Relaxed surfaces of Sr4GeTi3O12 (P4/mmm)

Miller indices refer to the conventional cell with roughly a = 7.8 Å, c = 3.9 Å. A slab's termination, or an adsorbate's site, needn't be the most stable one. Unless it was free, the lattice is the bulk crystal's, which may come from another functional.

A (111) slab (4 Ge, 48 O, 16 Sr and 12 Ti atoms), relaxed in r2SCAN with the first 24 atoms held:
80
Lattice="8.6739 0 0 1.748 8.4959 0 0 0 28.1172" pbc="T T F"
O 8.62 5.297 12.447
O 6.926 7.375 12.447
O 3.453 1.041 12.467
O 1.715 3.172 12.467
O 0.841 0.686 13.258
Ti 5.178 0.686 13.258
Sr 7.767 2.83 13.258
Ti 1.715 4.933 13.258
O 6.052 4.933 13.258
Sr 4.337 7.037 13.258
O 6.903 0.331 14.049
O 1.715 6.695 14.049
O 5.178 2.492 14.069
O 3.484 4.569 14.069
Ge 5.178 4.221 14.845
O 9.515 4.221 14.845
Sr 7.767 6.331 14.83
O 6.052 8.469 14.845
Ti 10.389 8.469 14.845
Sr 2.589 2.111 14.86
O 8.641 1.747 15.641
O 6.872 3.873 15.621
O 5.178 5.95 15.621
O 3.453 8.111 15.641
O 2.664 2.169 7.324
O 7.94 6.474 7.405
Sr 0.992 0.801 8.43
Sr 6.242 5.084 8.447
Ti 3.524 2.873 8.634
O 8.013 2.974 8.641
O 4.531 7.241 8.641
Ge 8.746 7.132 8.726
O 5.268 2.478 9.083
O 3.463 4.658 9.094
O 6.955 0.336 9.183
O 1.735 6.77 9.174
Ti 7.033 2.22 9.898
Ti 3.592 6.44 9.9
O 2.602 2.111 10.038
O 7.814 6.361 10.112
Sr 4.383 0.019 10.192
Sr 0.906 4.288 10.19
O 8.663 1.73 10.894
O 6.911 3.932 10.9
O 5.248 5.968 10.897
O 3.45 8.13 10.899
Ti 1.677 1.366 11.711
O 6.008 1.388 11.671
Sr 4.372 3.562 11.74
O 2.567 5.61 11.671
Ge 6.911 5.632 11.711
Sr 9.566 7.797 11.721
Sr 6.026 1.356 16.382
Ti 8.693 3.545 16.408
Sr 2.542 5.629 16.383
Ti 5.223 7.801 16.407
O 9.554 7.791 16.444
O 4.307 3.514 16.473
O 3.461 1.052 17.178
O 1.728 3.182 17.18
O 8.652 5.254 17.223
O 6.89 7.42 17.229
Sr 0.797 0.65 17.914
Sr 6.002 4.893 17.887
Ge 3.372 2.749 18.111
O 7.782 2.758 18.06
O 4.274 7.064 18.058
Ti 8.515 6.943 18.29
O 5.076 2.441 18.88
O 3.421 4.479 18.886
O 1.631 6.644 19.04
O 6.836 0.253 19.058
O 2.393 1.951 19.406
Ti 6.795 2.042 19.448
Ti 3.372 6.245 19.446
O 7.533 6.13 19.481
Sr 9.435 3.975 19.681
Sr 5.795 8.445 19.679
O 7.646 2.726 20.771
O 4.206 6.95 20.769

A (110) slab (2 Ge, 24 O, 8 Sr and 6 Ti atoms), relaxed in r2SCAN:
40
Lattice="3.8939 0 0 0 10.9613 0 0 0 26.3613" pbc="T T F"
O 1.947 9.009 7.057
O 0 6.989 7.47
Ti 0 8.747 7.464
Sr 1.947 5.575 7.822
O 0 4.472 8.941
O 0 1.334 9.188
O 0 9.18 9.205
Sr 1.947 2.53 10.205
O 1.947 5.595 10.303
Ti 0 10.935 10.272
Ge 0 5.296 10.524
O 1.947 10.793 10.498
Sr 1.947 8.244 10.619
O 0 3.915 11.645
O 0 6.719 11.631
O 0 1.15 11.868
O 0 9.415 11.947
Ti 0 2.626 13.111
O 1.947 2.558 13.119
Sr 1.947 10.869 13.066
O 1.947 8.039 13.242
Sr 1.947 5.389 13.295
Ti 0 8.107 13.25
O 0 3.935 14.414
O 0 6.63 14.493
O 0 1.238 14.73
O 0 9.396 14.717
Sr 1.947 2.763 15.742
Ge 0 10.777 15.837
O 1.947 5.312 15.863
O 1.947 0.115 16.058
Ti 0 5.454 16.089
Sr 1.947 8.011 16.156
O 0 3.7 17.156
O 0 6.815 17.173
O 0 9.952 17.42
Sr 1.947 0.094 18.539
O 0 1.508 18.891
Ti 0 3.266 18.898
O 1.947 3.529 19.304

A (111) slab (4 Ge, 48 O, 16 Sr and 12 Ti atoms), relaxed in r2SCAN with the first 30 atoms held:
80
Lattice="8.6739 0 0 1.748 8.4959 0 0 0 27.3362" pbc="T T F"
O 3.453 1.041 11.686
O 1.715 3.172 11.686
O 8.62 5.297 11.666
O 6.926 7.375 11.666
O 0.841 0.686 12.477
Ti 5.178 0.686 12.477
Sr 7.767 2.83 12.477
Ti 1.715 4.933 12.477
O 6.052 4.933 12.477
Sr 4.337 7.037 12.477
O 6.903 0.331 13.268
O 5.178 2.492 13.288
O 3.484 4.569 13.288
O 1.715 6.695 13.268
Sr 7.767 6.331 14.049
Sr 2.589 2.111 14.079
Ge 5.178 4.221 14.064
O 9.515 4.221 14.064
O 6.052 8.469 14.064
Ti 10.389 8.469 14.064
O 6.872 3.873 14.84
O 5.178 5.95 14.84
O 8.641 1.747 14.86
O 3.453 8.111 14.86
Sr 6.019 1.405 15.651
O 4.304 3.509 15.651
Ti 8.641 3.509 15.651
Sr 2.589 5.612 15.651
Ti 5.178 7.756 15.651
O 9.515 7.756 15.651
Sr 0.841 0.686 7.801
Ge 8.725 7.112 7.774
Ti 3.572 2.912 7.932
O 7.993 2.975 7.873
Sr 6.118 4.988 7.866
O 4.524 7.229 7.873
O 5.271 2.476 8.258
O 3.488 4.664 8.258
O 6.988 0.319 8.485
O 1.721 6.781 8.485
O 2.521 2.056 9.117
Ti 7.043 2.164 9.16
O 7.759 6.326 9.246
Ti 3.539 6.462 9.16
Sr 9.539 4.291 9.421
Sr 6.125 8.479 9.421
O 8.659 1.735 10.127
O 6.885 3.927 10.13
O 5.234 5.952 10.13
O 3.444 8.132 10.127
O 5.995 1.407 10.866
O 2.586 5.588 10.866
Ge 6.908 5.631 10.933
Sr 9.536 7.774 10.921
Ti 1.681 1.37 10.971
Sr 4.376 3.567 11.022
O 3.444 1.034 16.42
O 1.707 3.165 16.42
O 8.618 5.22 16.474
O 6.849 7.39 16.474
Sr 0.78 0.636 17.209
Sr 6.005 4.895 17.177
Ge 3.345 2.727 17.329
O 7.742 2.735 17.3
O 4.239 7.032 17.3
Ti 8.501 6.93 17.479
O 5.083 2.432 18.072
O 3.406 4.488 18.072
O 6.799 0.272 18.232
O 1.636 6.605 18.232
O 2.408 1.963 18.651
Ti 6.789 2.042 18.69
Ti 3.368 6.238 18.69
O 7.553 6.157 18.717
Sr 9.441 3.984 18.916
Sr 5.805 8.444 18.916
O 8.148 2.128 20.037
O 7.25 3.321 20.038
O 4.714 6.432 20.038
O 3.726 7.552 20.037

A (100) slab (2 Ge, 24 O, 8 Sr and 6 Ti atoms), relaxed in r2SCAN with the first 20 atoms held:
40
Lattice="3.8939 0 0 0 7.7508 0 0 0 28.957" pbc="T T F"
O 0 0 11.526
Sr 1.947 1.919 11.55
Sr 1.947 5.832 11.55
O 0 3.875 11.562
Ti 0 0 13.506
O 1.947 0 13.506
O 0 1.931 13.506
Ti 0 3.875 13.506
O 1.947 3.875 13.506
O 0 5.82 13.506
O 0 0 15.486
Sr 1.947 1.919 15.463
O 0 3.875 15.451
Sr 1.947 5.832 15.463
Ge 0 0 17.382
O 1.947 0 17.382
O 0 1.895 17.382
Ti 0 3.875 17.382
O 1.947 3.875 17.382
O 0 5.855 17.382
O 0 0 7.736
O 0 3.875 7.669
Sr 1.947 1.899 7.882
Sr 1.947 5.852 7.882
Ge 0 0 9.616
O 1.947 0 9.643
O 0 1.899 9.627
Ti 0 3.875 9.561
O 1.947 3.875 9.605
O 0 5.852 9.627
O 0 0 19.271
O 0 3.875 19.342
Sr 1.947 1.934 19.419
Sr 1.947 5.817 19.419
Ti 0 0 21.124
O 1.947 0 21.205
Ti 0 3.875 21.183
O 0 1.93 21.252
O 1.947 3.875 21.273
O 0 5.821 21.252

A (001) slab (3 Ge, 36 O, 12 Sr and 9 Ti atoms), relaxed in r2SCAN with the first 20 atoms held:
60
Lattice="7.7508 0 0 0 7.7508 0 0 0 25.1347" pbc="T T F"
O 0 0 11.594
O 3.875 0 11.594
Sr 1.919 1.919 11.594
Sr 5.832 1.919 11.594
O 0 3.875 11.594
O 3.875 3.875 11.594
Sr 1.919 5.832 11.594
Sr 5.832 5.832 11.594
Ge 0 0 13.541
O 1.895 0 13.541
Ti 3.875 0 13.541
O 5.855 0 13.541
O 0 1.895 13.541
O 3.875 1.931 13.541
Ti 0 3.875 13.541
O 1.931 3.875 13.541
Ti 3.875 3.875 13.541
O 5.82 3.875 13.541
O 3.875 5.82 13.541
O 0 5.855 13.541
O 0 0 7.734
O 3.875 0 7.679
O 0 3.875 7.679
O 3.875 3.875 7.668
Sr 1.919 1.919 7.875
Sr 5.831 1.919 7.875
Sr 1.919 5.831 7.875
Sr 5.831 5.831 7.875
Ge 0 0 9.631
O 1.902 0 9.645
Ti 3.875 0 9.591
O 5.848 0 9.645
O 0 1.902 9.645
O 3.875 1.933 9.619
Ti 0 3.875 9.591
O 1.933 3.875 9.619
Ti 3.875 3.875 9.572
O 5.818 3.875 9.619
O 0 5.848 9.645
O 3.875 5.818 9.619
O 0 0 15.432
O 3.875 0 15.524
O 0 3.875 15.524
O 3.875 3.875 15.534
Sr 1.923 1.923 15.608
Sr 5.828 1.923 15.608
Sr 1.923 5.828 15.608
Sr 5.828 5.828 15.608
Ge 0 0 17.278
O 1.884 0 17.396
Ti 3.875 0 17.363
O 5.867 0 17.396
O 0 1.884 17.396
Ti 0 3.875 17.363
Ti 3.875 3.875 17.37
O 0 5.867 17.396
O 3.875 1.927 17.473
O 1.927 3.875 17.473
O 5.824 3.875 17.473
O 3.875 5.824 17.473
